Relaxed structures from a DFT study of these cases:
- the reaction N-H* + MoO2Cl2 → N-MoO2Cl* + HCl at a full inhibitor layer of acetylacetone (enol) (bound by Hacac + NH2* → C5H7O2* + NH3; 3.4 per nm²), less one molecule per cell, on amorphous Si3N4 with 4.3 NH2 and 4.3 NH per nm²
- MoO2Cl2 adsorbed on a full inhibitor layer of acetylacetone (enol) (bound by Hacac + NH2* → C5H7O2* + NH3; 3.4 per nm²), less one molecule per cell, on amorphous Si3N4 with 4.3 NH2 and 4.3 NH per nm²
- the reaction [C5H7O2]* + MoO2Cl2 → Cl* + [C5H7O2]MoO2Cl at a full inhibitor layer of acetylacetone (enol) (bound by Hacac + NH2* → C5H7O2* + NH3; 3.4 per nm²), less one molecule per cell, on amorphous Si3N4 with 4.3 NH2 and 4.3 NH per nm²
- MoO2Cl2 adsorbed on a full inhibitor layer of acetylacetone (enol) (bound by Hacac + NH2* → C5H7O2* + NH3; 3.4 per nm²) on amorphous Si3N4 with 4.3 NH2 and 4.3 NH per nm²
- the reaction [C5H7O2]* + MoO2Cl2 → Cl* + [C5H7O2]MoO2Cl at a full inhibitor layer of acetylacetone (enol) (bound by Hacac + NH2* → C5H7O2* + NH3; 3.4 per nm²) on amorphous Si3N4 with 4.3 NH2 and 4.3 NH per nm²
- the reaction N-H* + MoO2Cl2 → N-MoO2Cl* + HCl at a full inhibitor layer of acetylacetone (enol) (bound by Hacac + NH2* → C5H7O2* + NH3; 3.4 per nm²) on amorphous Si3N4 with 4.3 NH2 and 4.3 NH per nm²

They can include metastable forms and reference structures, such as a clean host or a free molecule. Learned potentials proposed many of the starting structures, and made any amorphous part.

A slab (C15ClH41N42O6Si31), relaxed in r2SCAN+rVV10 with the first 39 atoms held:
136
Lattice="10.7284 0 0 0.5929 10.8538 0 0 0 27.5" pbc="T T F"
H 2.188 4.547 6
H 5.754 2.33 6.18
H 10.494 4.261 6.169
H 3.997 7.335 6.398
H 6.981 8.052 6.417
H 3.483 2.948 6.589
H 6.258 10.457 6.727
H 5.228 4.859 6.786
Si 1.007 4.577 6.898
H 1.956 8.568 7.009
H 10.335 1.802 7.178
N 3.734 6.919 7.282
Si 5.192 1.868 7.478
N 3.711 2.662 7.536
N 8.811 6.255 7.483
H 2.967 10.382 7.474
N 5.474 0.144 7.553
H 8.732 0.884 7.605
H 11.187 8.916 7.608
N 0.959 6.191 7.706
Si 7.428 7.49 7.714
N 8.138 0.096 7.828
Si 4.791 5.75 7.882
Si 2.231 7.385 7.867
N 10.335 8.554 8.019
N 1.193 3.546 8.275
Si 10.277 6.88 8.401
N 3.258 10.443 8.433
Si 10.619 2.415 8.501
N 6.178 6.616 8.522
Si 6.697 0.455 8.707
N 6.376 2.136 8.839
Si 2.889 3.427 8.774
Si 9.291 9.658 8.783
Si 8.696 4.95 8.914
N 7.897 8.588 8.904
N 9.094 3.269 8.985
N 3.942 4.813 9.137
N 2.371 7.853 9.543
Si 2.267 0.798 9.614
N 0.547 1.139 9.558
Si 3.489 9.264 9.636
Si 7.498 3.023 9.836
N 9.79 5.97 9.787
N 7.276 4.737 9.899
N 3.072 2.273 10.002
N 4.988 8.637 10.018
Si 6.647 8.919 10.045
Si 6.427 6.198 10.216
N 7.117 10.53 10.347
N 9.664 10.52 10.312
Si 3.931 5.098 10.824
N 3.432 10.569 10.805
Si 10.546 0.26 10.898
Si 1.965 7.075 11.108
N 7.05 7.583 11.093
N 5.015 6.29 11.245
N 2.313 5.341 11.319
N 7.778 2.421 11.441
Si 10.022 5.754 11.449
Si 8.447 10.345 11.509
Si 3.673 2.453 11.613
N 4.661 3.795 11.6
Si 4.705 7.951 11.631
N 0.982 9.681 11.624
N 11.107 7.054 11.738
N 10.508 4.104 11.765
N 3.04 7.988 12.142
N 4.759 1.27 12.184
N 10.513 1.359 12.267
Si 9.429 2.761 12.283
Si 1.409 4.226 12.326
Si 4.402 10.701 12.259
Si 10.658 8.569 12.428
N 8.977 8.861 12.357
Si 6.457 1.713 12.519
H 5.099 4.071 12.469
N 8.731 6.035 12.543
Si 7.939 7.52 12.52
N 2.231 2.715 12.586
N 5.294 9.273 12.598
N 7.428 0.384 12.914
Si 2.159 9.352 12.862
Si 1.298 1.38 13.216
H 8.542 5.298 13.22
N 2.958 10.832 13.309
H 5.334 9.092 13.601
O 6.315 2.852 13.723
H 7.747 10.652 13.692
H 3.613 5.956 13.828
N 9.028 3.243 13.859
O 1.133 4.869 13.871
O 7.023 7.604 13.93
N 0.884 8.771 13.879
H 3.69 4.219 14.226
H 9.722 3.767 14.385
H 8.588 2.572 14.471
C 3.39 5.205 14.591
H 6.153 5.243 14.578
H 1.017 8.053 14.578
O 5.353 0.252 14.809
C 1.938 5.176 14.876
C 6.021 3.151 14.984
H 9.417 7.154 14.973
H 9.232 8.908 15.049
O 4.423 8.039 15.059
Cl 0.825 1.772 15.19
C 7.404 7.828 15.191
C 6.462 4.527 15.344
H 7.555 4.559 15.384
H 3.956 5.442 15.485
C 8.862 7.962 15.455
C 4.928 0.989 15.698
C 5.367 2.357 15.874
O 9.868 5 15.925
C 1.463 5.45 16.126
C 5.057 7.937 16.108
C 6.499 7.928 16.203
H 6.068 4.836 16.311
H 3.961 10.502 16.25
H 9.067 7.937 16.523
C 10.832 5.356 16.601
C 3.931 0.465 16.7
H 5.118 2.828 16.817
H 2.211 5.727 16.858
H 3.249 1.244 17.039
H 6.919 8.019 17.197
H 3.259 8.03 17.273
C 4.313 7.803 17.421
H 4.478 0.089 17.571
H 4.413 6.776 17.788
C 10.629 5.718 18.059
H 4.735 8.454 18.189
H 9.566 5.73 18.29
H 11.077 6.688 18.288
H 0.397 4.98 18.695

A molecule (C5ClH7MoO4), relaxed in r2SCAN+rVV10:
18
C5ClH7MoO4
C 0.992 -0.075 -2.249
C -0.048 -1.141 -2.02
O -0.345 -1.924 -2.907
C -0.737 -1.266 -0.725
C -0.598 -0.533 0.397
C -1.376 -0.742 1.647
O 0.309 0.473 0.449
H 0.579 0.92 -2.076
H 1.352 -0.157 -3.271
H 1.824 -0.195 -1.551
H -1.461 -2.071 -0.696
H -2.066 -1.575 1.543
H -0.701 -0.941 2.485
H -1.941 0.159 1.899
Mo 0.818 1.955 1.478
O -0.377 2.346 2.595
O 1.025 3.271 0.449
Cl 2.752 1.495 2.553

A molecule (C5ClH7MoO4), relaxed in r2SCAN+rVV10:
18
C5ClH7MoO4
C 0.111 -2.249 -1.552
C 0.168 -1.016 -0.715
O 1.353 -0.564 -0.503
C -0.979 -0.422 -0.213
C -0.92 0.732 0.573
C -2.159 1.364 1.115
O 0.167 1.318 0.88
H 0.594 -2.052 -2.511
H -0.908 -2.588 -1.714
H 0.69 -3.037 -1.066
H -1.941 -0.86 -0.432
H -3.058 0.83 0.816
H -2.095 1.397 2.204
H -2.211 2.398 0.77
Mo 2.199 1.021 0.518
O 2.5 1.053 2.175
O 2.33 2.584 -0.096
Cl 4.159 0.093 -0.249

A slab (C15Cl2H43MoN43O8Si31), relaxed in r2SCAN+rVV10 with the first 39 atoms held:
143
Lattice="10.7284 0 0 0.5929 10.8538 0 0 0 27.5" pbc="T T F"
H 2.188 4.547 6
H 5.754 2.33 6.18
H 10.494 4.261 6.169
H 3.997 7.335 6.398
H 6.981 8.052 6.417
H 3.483 2.948 6.589
H 6.258 10.457 6.727
H 5.228 4.859 6.786
Si 1.007 4.577 6.898
H 1.956 8.568 7.009
H 10.335 1.802 7.178
N 3.734 6.919 7.282
Si 5.192 1.868 7.478
N 3.711 2.662 7.536
N 8.811 6.255 7.483
H 2.967 10.382 7.474
N 5.474 0.144 7.553
H 8.732 0.884 7.605
H 11.187 8.916 7.608
N 0.959 6.191 7.706
Si 7.428 7.49 7.714
N 8.138 0.096 7.828
Si 4.791 5.75 7.882
Si 2.231 7.385 7.867
N 10.335 8.554 8.019
N 1.193 3.546 8.275
Si 10.277 6.88 8.401
N 3.258 10.443 8.433
Si 10.619 2.415 8.501
N 6.178 6.616 8.522
Si 6.697 0.455 8.707
N 6.376 2.136 8.839
Si 2.889 3.427 8.774
Si 9.291 9.658 8.783
Si 8.696 4.95 8.914
N 7.897 8.588 8.904
N 9.094 3.269 8.985
N 3.942 4.813 9.137
N 2.371 7.853 9.543
Si 2.262 0.799 9.609
N 0.541 1.133 9.551
Si 3.486 9.264 9.633
Si 7.501 3.025 9.842
N 9.792 5.966 9.792
N 7.275 4.738 9.895
N 3.067 2.269 10.005
N 4.986 8.641 10.011
Si 6.644 8.919 10.037
Si 6.425 6.198 10.214
N 7.107 10.531 10.344
N 9.654 10.521 10.314
Si 3.933 5.096 10.826
N 3.429 10.571 10.797
Si 10.544 0.251 10.891
Si 1.962 7.08 11.11
N 7.047 7.585 11.084
N 5.011 6.294 11.237
N 2.314 5.348 11.329
N 7.808 2.448 11.457
Si 10.014 5.76 11.461
Si 8.43 10.346 11.509
Si 3.672 2.452 11.619
N 4.655 3.789 11.582
Si 4.705 7.955 11.623
N 0.981 9.672 11.617
N 10.513 4.121 11.813
N 11.105 7.054 11.75
N 3.039 7.991 12.141
N 4.75 1.272 12.241
Si 4.394 10.702 12.241
N 10.522 1.354 12.253
Si 9.449 2.753 12.284
Si 1.424 4.236 12.341
H 5.165 3.991 12.44
Si 10.646 8.573 12.429
N 8.963 8.865 12.357
N 8.714 6.04 12.545
Si 7.914 7.525 12.524
Si 6.47 1.778 12.557
N 2.229 2.721 12.597
N 5.286 9.28 12.6
N 7.403 0.391 12.906
Si 2.156 9.352 12.866
Si 1.294 1.375 13.209
H 8.542 5.36 13.279
N 2.96 10.831 13.298
H 5.213 9.03 13.594
H 7.815 10.658 13.71
N 6.226 2.913 13.806
H 3.682 6.056 13.752
N 9.095 3.143 13.913
O 1.196 4.878 13.927
O 6.962 7.617 13.896
N 0.868 8.799 13.877
H 3.764 4.312 14.046
H 7.004 3.465 14.148
H 9.822 3.658 14.396
H 8.801 2.369 14.495
H 5.541 2.73 14.523
C 3.497 5.272 14.492
H 0.971 8.154 14.649
O 0.839 1.645 14.783
C 2.056 5.257 14.847
H 9.505 0.017 14.88
H 9.25 8.799 14.909
O 4.32 8.209 14.994
H 3.512 1.672 15.113
H 9.248 7.051 15.059
C 7.323 7.946 15.144
H 4.131 5.46 15.354
C 8.78 7.965 15.43
O 7.603 5.121 15.493
C 1.568 1.23 15.856
C 9.385 0.194 15.952
C 2.905 1.87 16.003
C 4.972 8.268 16.042
H 9.357 1.269 16.112
H 2.789 2.954 16.093
C 1.671 5.64 16.117
C 6.416 8.248 16.116
O 10.091 5.143 16.242
H 9.054 10.594 16.308
H 8.988 8.08 16.489
C 1.1 0.31 16.72
H 2.487 5.998 16.728
C 11.145 10.455 16.696
C 0.417 5.609 16.779
H 3.431 1.501 16.881
Mo 8.119 4.773 17.071
H 6.844 8.413 17.096
H 3.18 8.461 17.21
O 11.027 9.408 17.329
C 4.252 8.35 17.366
H 1.764 0.006 17.52
Cl 6.166 3.71 17.726
Cl 9.35 3.017 18.025
O 8.074 6.186 17.982
H 4.457 7.447 17.951
H 4.631 9.187 17.958
H 10.612 7.154 18.11
C 0.37 6.174 18.158
H 1.367 6.321 18.567
H 10.512 5.54 18.821

A slab (C15Cl2H43MoN43O8Si31), relaxed in r2SCAN+rVV10 with the first 39 atoms held:
143
Lattice="10.7284 0 0 0.5929 10.8538 0 0 0 27.5" pbc="T T F"
H 2.188 4.547 6
H 5.754 2.33 6.18
H 10.494 4.261 6.169
H 3.997 7.335 6.398
H 6.981 8.052 6.417
H 3.483 2.948 6.589
H 6.258 10.457 6.727
H 5.228 4.859 6.786
Si 1.007 4.577 6.898
H 1.956 8.568 7.009
H 10.335 1.802 7.178
N 3.734 6.919 7.282
Si 5.192 1.868 7.478
N 3.711 2.662 7.536
N 8.811 6.255 7.483
H 2.967 10.382 7.474
N 5.474 0.144 7.553
H 8.732 0.884 7.605
H 11.187 8.916 7.608
N 0.959 6.191 7.706
Si 7.428 7.49 7.714
N 8.138 0.096 7.828
Si 4.791 5.75 7.882
Si 2.231 7.385 7.867
N 10.335 8.554 8.019
N 1.193 3.546 8.275
Si 10.277 6.88 8.401
N 3.258 10.443 8.433
Si 10.619 2.415 8.501
N 6.178 6.616 8.522
Si 6.697 0.455 8.707
N 6.376 2.136 8.839
Si 2.889 3.427 8.774
Si 9.291 9.658 8.783
Si 8.696 4.95 8.914
N 7.897 8.588 8.904
N 9.094 3.269 8.985
N 3.942 4.813 9.137
N 2.371 7.853 9.543
N 0.546 1.135 9.546
Si 2.264 0.795 9.613
Si 3.489 9.26 9.631
Si 7.499 3.025 9.842
N 9.784 5.976 9.792
N 7.274 4.739 9.892
N 3.066 2.269 10.007
N 4.984 8.627 10.005
Si 6.642 8.923 10.038
Si 6.427 6.197 10.218
N 7.106 10.534 10.337
N 9.65 10.536 10.301
Si 3.937 5.089 10.828
N 3.428 10.561 10.805
Si 10.532 0.265 10.878
Si 1.97 7.076 11.106
N 7.035 7.592 11.102
N 2.318 5.347 11.314
N 5.016 6.285 11.25
N 7.798 2.446 11.452
Si 10.022 5.765 11.452
Si 8.434 10.355 11.502
Si 3.669 2.446 11.624
N 4.647 3.786 11.599
Si 4.722 7.949 11.626
N 0.975 9.685 11.599
N 0.387 7.056 11.748
N 10.513 4.124 11.797
N 3.046 7.999 12.139
N 4.743 1.262 12.23
N 10.501 1.363 12.241
Si 9.433 2.773 12.284
Si 1.426 4.24 12.332
N 8.978 8.869 12.318
Si 4.384 10.706 12.258
Si 10.647 8.58 12.415
Si 6.464 1.754 12.549
H 5.141 3.971 12.473
N 8.702 6.027 12.529
Si 7.948 7.532 12.521
N 2.222 2.715 12.601
N 5.264 9.281 12.597
Si 2.143 9.364 12.838
N 7.395 0.372 12.899
Si 1.275 1.377 13.182
N 2.938 10.839 13.31
H 8.834 5.551 13.415
H 5.793 9.286 13.464
H 7.77 10.642 13.702
N 6.205 2.876 13.811
H 3.638 6.213 13.779
N 9.06 3.168 13.911
O 1.217 4.895 13.867
N 0.867 8.801 13.867
O 7.151 7.803 13.953
H 7.062 3.301 14.154
H 6.329 5.314 14.186
H 3.831 4.536 14.288
H 9.691 3.814 14.379
H 8.876 2.38 14.515
H 5.652 2.529 14.586
C 3.431 5.507 14.591
H 0.982 8.077 14.565
O 0.683 1.638 14.715
C 1.963 5.448 14.81
C 6.614 7.235 15.031
C 6.687 5.76 15.116
O 6.324 10.199 15.151
H 7.729 5.457 15.26
H 9.619 0.355 15.364
H 2.945 2.96 15.378
O 9.831 5.625 15.405
H 3.942 5.85 15.486
H 3.163 1.242 15.633
H 8.017 1.02 15.84
C 1.177 1.91 15.915
C 1.383 5.979 15.925
C 2.644 2.127 16.016
H 6.108 5.375 15.952
C 6.035 7.997 16.001
C 5.91 9.439 16.034
C 9.006 0.71 16.186
C 10.687 6.083 16.166
H 2.049 6.403 16.665
O 6.284 2.417 16.788
H 5.636 7.454 16.848
H 9.416 10.729 16.872
C 9.651 1.776 17.015
C 0.335 2.035 16.982
H 2.959 2.321 17.04
H 4.107 9.812 17.098
C 5.178 10.003 17.225
H 4.746 0.223 17.287
C 10.274 6.812 17.419
H 9.209 7.034 17.388
H 10.851 7.729 17.553
O 8.968 2.398 17.866
H 0.748 2.456 17.89
H 5.485 9.524 18.155
H 10.472 6.175 18.286
Mo 6.789 2.58 18.39
Cl 7.51 4.737 18.731
O 5.345 2.724 19.25
Cl 7.311 0.513 19.295

A slab (C15Cl2H43MoN43O8Si31), relaxed in r2SCAN+rVV10 with the first 39 atoms held:
143
Lattice="10.7284 0 0 0.5929 10.8538 0 0 0 27.5" pbc="T T F"
H 2.188 4.547 6
H 5.754 2.33 6.18
H 10.494 4.261 6.169
H 3.997 7.335 6.398
H 6.981 8.052 6.417
H 3.483 2.948 6.589
H 6.258 10.457 6.727
H 5.228 4.859 6.786
Si 1.007 4.577 6.898
H 1.956 8.568 7.009
H 10.335 1.802 7.178
N 3.734 6.919 7.282
Si 5.192 1.868 7.478
N 3.711 2.662 7.536
N 8.811 6.255 7.483
H 2.967 10.382 7.474
N 5.474 0.144 7.553
H 8.732 0.884 7.605
H 11.187 8.916 7.608
N 0.959 6.191 7.706
Si 7.428 7.49 7.714
N 8.138 0.096 7.828
Si 4.791 5.75 7.882
Si 2.231 7.385 7.867
N 10.335 8.554 8.019
N 1.193 3.546 8.275
Si 10.277 6.88 8.401
N 3.258 10.443 8.433
Si 10.619 2.415 8.501
N 6.178 6.616 8.522
Si 6.697 0.455 8.707
N 6.376 2.136 8.839
Si 2.889 3.427 8.774
Si 9.291 9.658 8.783
Si 8.696 4.95 8.914
N 7.897 8.588 8.904
N 9.094 3.269 8.985
N 3.942 4.813 9.137
N 2.371 7.853 9.543
Si 2.262 0.799 9.609
N 0.542 1.134 9.551
Si 3.486 9.264 9.633
Si 7.501 3.025 9.842
N 9.792 5.966 9.792
N 7.274 4.737 9.894
N 3.067 2.269 10.004
N 4.986 8.641 10.011
Si 6.644 8.919 10.037
Si 6.425 6.198 10.214
N 7.107 10.531 10.344
N 9.654 10.522 10.314
Si 3.933 5.096 10.827
N 3.429 10.571 10.797
Si 10.544 0.251 10.891
Si 1.962 7.079 11.11
N 7.046 7.585 11.084
N 5.011 6.294 11.236
N 2.314 5.347 11.329
N 7.808 2.448 11.457
Si 10.014 5.76 11.461
Si 8.43 10.347 11.509
Si 3.672 2.452 11.619
N 4.655 3.789 11.582
Si 4.705 7.954 11.623
N 0.981 9.672 11.616
N 10.513 4.121 11.813
N 11.105 7.053 11.75
N 3.039 7.99 12.141
N 4.75 1.271 12.24
Si 4.394 10.702 12.241
N 10.522 1.354 12.254
Si 9.449 2.752 12.284
Si 1.424 4.235 12.341
H 5.164 3.991 12.441
Si 10.647 8.573 12.428
N 8.964 8.865 12.354
N 8.714 6.04 12.545
Si 7.915 7.526 12.523
Si 6.47 1.778 12.557
N 2.229 2.721 12.596
N 5.286 9.28 12.599
N 7.403 0.39 12.906
Si 2.156 9.351 12.865
Si 1.295 1.374 13.21
H 8.545 5.365 13.284
N 2.96 10.831 13.298
H 5.215 9.031 13.593
H 7.814 10.657 13.71
N 6.227 2.913 13.805
H 3.68 6.058 13.758
N 9.094 3.139 13.915
O 1.194 4.878 13.926
O 6.964 7.622 13.896
N 0.868 8.8 13.876
H 3.762 4.314 14.049
H 7.006 3.466 14.144
H 9.825 3.651 14.398
H 8.803 2.361 14.493
H 5.547 2.729 14.528
C 3.494 5.272 14.496
H 0.97 8.154 14.648
O 0.841 1.645 14.784
C 2.051 5.257 14.848
H 9.509 0.018 14.889
H 9.248 8.824 14.9
O 4.32 8.206 14.994
H 3.512 1.682 15.105
H 9.254 7.076 15.053
C 7.325 7.963 15.141
H 4.125 5.459 15.36
C 8.783 7.989 15.424
O 7.6 5.153 15.456
C 1.572 1.234 15.857
C 9.39 0.2 15.96
C 2.91 1.874 15.999
C 4.974 8.279 16.04
H 9.365 1.275 16.116
H 2.794 2.957 16.096
C 1.663 5.643 16.115
C 6.419 8.273 16.11
O 10.079 5.159 16.222
H 9.059 10.603 16.319
H 8.994 8.107 16.483
C 1.105 0.318 16.726
H 2.477 5.999 16.73
C 11.15 10.461 16.705
C 0.404 5.621 16.768
H 3.441 1.5 16.872
Mo 8.106 4.782 17.032
H 6.848 8.451 17.087
H 3.185 8.468 17.213
O 11.033 9.415 17.337
C 4.258 8.363 17.365
H 1.768 0.02 17.528
Cl 6.155 3.687 17.645
H 4.47 7.461 17.95
Cl 9.339 3.035 18.006
O 8.039 6.182 17.962
H 4.635 9.202 17.955
C 0.346 6.186 18.147
H 10.541 7.142 18.106
H 1.339 6.377 18.546
H 10.524 5.524 18.814

A slab (C15H43N43O6Si31), relaxed in r2SCAN+rVV10 with the first 39 atoms held:
138
Lattice="10.7284 0 0 0.5929 10.8538 0 0 0 27.5" pbc="T T F"
H 2.188 4.547 6
H 5.754 2.33 6.18
H 10.494 4.261 6.169
H 3.997 7.335 6.398
H 6.981 8.052 6.417
H 3.483 2.948 6.589
H 6.258 10.457 6.727
H 5.228 4.859 6.786
Si 1.007 4.577 6.898
H 1.956 8.568 7.009
H 10.335 1.802 7.178
N 3.734 6.919 7.282
Si 5.192 1.868 7.478
N 3.711 2.662 7.536
N 8.811 6.255 7.483
H 2.967 10.382 7.474
N 5.474 0.144 7.553
H 8.732 0.884 7.605
H 11.187 8.916 7.608
N 0.959 6.191 7.706
Si 7.428 7.49 7.714
N 8.138 0.096 7.828
Si 4.791 5.75 7.882
Si 2.231 7.385 7.867
N 10.335 8.554 8.019
N 1.193 3.546 8.275
Si 10.277 6.88 8.401
N 3.258 10.443 8.433
Si 10.619 2.415 8.501
N 6.178 6.616 8.522
Si 6.697 0.455 8.707
N 6.376 2.136 8.839
Si 2.889 3.427 8.774
Si 9.291 9.658 8.783
Si 8.696 4.95 8.914
N 7.897 8.588 8.904
N 9.094 3.269 8.985
N 3.942 4.813 9.137
N 2.371 7.853 9.543
Si 2.257 0.797 9.61
N 0.536 1.132 9.556
Si 3.485 9.263 9.632
Si 7.501 3.026 9.841
N 9.794 5.966 9.79
N 7.275 4.738 9.894
N 3.065 2.266 10.001
N 4.986 8.641 10.011
Si 6.645 8.918 10.039
Si 6.426 6.198 10.215
N 7.106 10.53 10.346
N 9.652 10.51 10.321
Si 3.932 5.097 10.825
N 3.423 10.567 10.799
Si 10.534 0.257 10.901
Si 1.961 7.077 11.11
N 7.052 7.585 11.088
N 5.013 6.294 11.239
N 2.312 5.347 11.315
N 7.802 2.45 11.454
Si 10.023 5.76 11.456
Si 8.427 10.34 11.516
Si 3.666 2.449 11.617
N 4.651 3.787 11.58
Si 4.7 7.954 11.622
N 0.972 9.683 11.638
N 11.102 7.062 11.743
N 10.517 4.123 11.811
N 3.036 7.993 12.141
N 4.747 1.268 12.235
Si 4.39 10.698 12.241
N 10.507 1.363 12.263
Si 9.444 2.77 12.296
H 5.154 3.993 12.44
Si 1.431 4.24 12.351
Si 10.645 8.572 12.442
N 8.957 8.863 12.388
Si 6.464 1.775 12.544
N 8.718 6.034 12.539
Si 7.915 7.516 12.53
N 2.228 2.711 12.593
N 5.29 9.277 12.599
N 7.4 0.393 12.906
Si 2.153 9.349 12.876
Si 1.288 1.374 13.206
H 8.564 5.331 13.254
N 2.959 10.83 13.302
H 5.22 9.031 13.593
H 7.821 10.664 13.713
N 6.214 2.907 13.803
H 3.705 6.082 13.756
N 9.053 3.183 13.913
O 1.241 4.882 13.896
O 6.957 7.565 13.914
N 0.872 8.781 13.891
H 3.847 4.349 14.09
H 7.026 3.391 14.168
H 9.737 3.73 14.438
H 8.771 2.406 14.496
H 5.518 2.703 14.505
C 3.533 5.308 14.508
H 0.995 8.099 14.629
O 0.81 1.622 14.779
H 9.48 0.1 14.911
C 2.09 5.236 14.859
O 4.325 8.268 14.998
H 9.305 8.448 14.987
H 3.477 1.641 15.112
H 9.145 6.704 15.209
C 7.302 7.769 15.192
H 4.143 5.533 15.38
C 8.747 7.672 15.52
C 1.529 1.218 15.856
C 9.329 0.199 15.989
C 2.871 1.852 15.999
O 10.116 4.806 16.031
H 2.751 2.936 16.073
C 1.65 5.52 16.115
C 4.947 8.198 16.06
H 9.244 1.265 16.213
C 6.382 8.036 16.165
H 9.014 10.529 16.288
C 0.305 5.362 16.634
H 8.934 7.809 16.582
C 1.053 0.316 16.738
C 11.095 10.465 16.73
H 2.398 5.883 16.807
H 3.39 1.485 16.882
H 6.794 8.113 17.164
H 3.138 8.447 17.188
C 4.199 8.284 17.369
O 10.97 9.43 17.38
H 1.718 0.018 17.539
H 4.343 7.366 17.946
C 10.807 5.929 18.014
H 10.968 7.012 17.999
H 4.598 9.096 17.982
H 9.794 5.708 18.345
H 0.797 5.51 18.723

A slab (C15Cl2H43MoN43O8Si31), relaxed in r2SCAN+rVV10 with the first 39 atoms held:
143
Lattice="10.7284 0 0 0.5929 10.8538 0 0 0 27.5" pbc="T T F"
H 2.188 4.547 6
H 5.754 2.33 6.18
H 10.494 4.261 6.169
H 3.997 7.335 6.398
H 6.981 8.052 6.417
H 3.483 2.948 6.589
H 6.258 10.457 6.727
H 5.228 4.859 6.786
Si 1.007 4.577 6.898
H 1.956 8.568 7.009
H 10.335 1.802 7.178
N 3.734 6.919 7.282
Si 5.192 1.868 7.478
N 3.711 2.662 7.536
N 8.811 6.255 7.483
H 2.967 10.382 7.474
N 5.474 0.144 7.553
H 8.732 0.884 7.605
H 11.187 8.916 7.608
N 0.959 6.191 7.706
Si 7.428 7.49 7.714
N 8.138 0.096 7.828
Si 4.791 5.75 7.882
Si 2.231 7.385 7.867
N 10.335 8.554 8.019
N 1.193 3.546 8.275
Si 10.277 6.88 8.401
N 3.258 10.443 8.433
Si 10.619 2.415 8.501
N 6.178 6.616 8.522
Si 6.697 0.455 8.707
N 6.376 2.136 8.839
Si 2.889 3.427 8.774
Si 9.291 9.658 8.783
Si 8.696 4.95 8.914
N 7.897 8.588 8.904
N 9.094 3.269 8.985
N 3.942 4.813 9.137
N 2.371 7.853 9.543
Si 2.267 0.799 9.611
N 0.546 1.145 9.564
Si 3.484 9.263 9.633
Si 7.494 3.033 9.839
N 9.799 5.956 9.793
N 7.272 4.741 9.889
N 3.077 2.271 10.002
N 4.986 8.641 10.001
Si 6.641 8.923 10.036
Si 6.422 6.202 10.217
N 7.11 10.534 10.343
N 9.653 10.536 10.309
Si 3.924 5.094 10.825
N 3.434 10.57 10.794
Si 10.537 0.265 10.898
Si 1.961 7.072 11.104
N 7.035 7.595 11.092
N 5.005 6.292 11.233
N 2.297 5.334 11.306
N 7.781 2.48 11.476
Si 10.009 5.763 11.465
Si 8.436 10.34 11.504
Si 3.665 2.45 11.621
N 4.656 3.791 11.601
Si 4.712 7.958 11.615
N 0.979 9.688 11.618
N 11.105 7.056 11.744
N 10.474 4.119 11.877
N 3.041 8 12.122
N 4.752 1.266 12.217
Si 4.397 10.695 12.241
N 10.491 1.367 12.273
Si 9.406 2.751 12.297
N 8.975 8.871 12.347
Si 1.421 4.237 12.369
Si 10.654 8.576 12.427
H 5.105 4.05 12.472
N 8.688 6.043 12.515
Si 7.916 7.543 12.528
Si 6.464 1.756 12.557
N 2.22 2.707 12.586
N 5.291 9.276 12.597
N 7.413 0.385 12.899
Si 2.16 9.356 12.86
Si 1.29 1.368 13.211
N 2.963 10.833 13.29
H 8.648 5.504 13.374
H 3.519 6.306 13.55
H 5.252 9.042 13.603
H 7.835 10.66 13.712
N 6.196 2.745 13.944
O 1.242 4.876 13.897
O 7.024 7.649 13.93
N 0.882 8.79 13.869
N 8.986 2.911 14.036
H 3.906 4.647 14.056
H 9.106 1.967 14.41
H 5.3 2.477 14.351
C 3.483 5.603 14.38
H 9.711 3.46 14.53
H 0.985 8.144 14.642
O 0.795 1.585 14.776
C 2.086 5.374 14.809
H 9.369 6.88 15.04
H 9.351 8.644 15.008
H 10.161 10.719 15.033
H 3.455 1.919 15.064
O 7.897 5.142 15.12
O 4.5 8.444 15.097
H 4.086 5.987 15.191
C 7.43 7.785 15.206
Mo 7.23 3.613 15.399
C 8.894 7.765 15.465
C 1.596 1.254 15.837
C 2.834 2.059 15.957
H 2.58 3.12 16.014
O 10.349 4.447 16.078
C 1.663 5.634 16.07
C 5.116 8.209 16.142
C 10.141 10.831 16.121
C 6.542 7.975 16.217
H 9.461 1.037 16.358
H 9.113 7.8 16.529
H 9.289 10.29 16.527
O 8.047 2.699 16.594
Cl 5.357 4.116 16.634
C 0.393 5.22 16.639
C 1.284 0.262 16.689
H 2.368 6.129 16.725
C 0.685 10.273 16.696
H 3.417 1.778 16.83
H 6.979 1.331 17.05
Cl 6.039 0.418 17.066
H 6.972 7.988 17.21
O 0.713 9.168 17.227
H 3.32 8.402 17.304
H 2.023 0.018 17.443
C 4.375 8.179 17.454
H 4.493 7.197 17.923
C 10.816 5.748 18.016
H 10.923 6.836 18.035
H 4.813 8.903 18.147
H 9.814 5.448 18.316
H 0.813 5.347 18.73
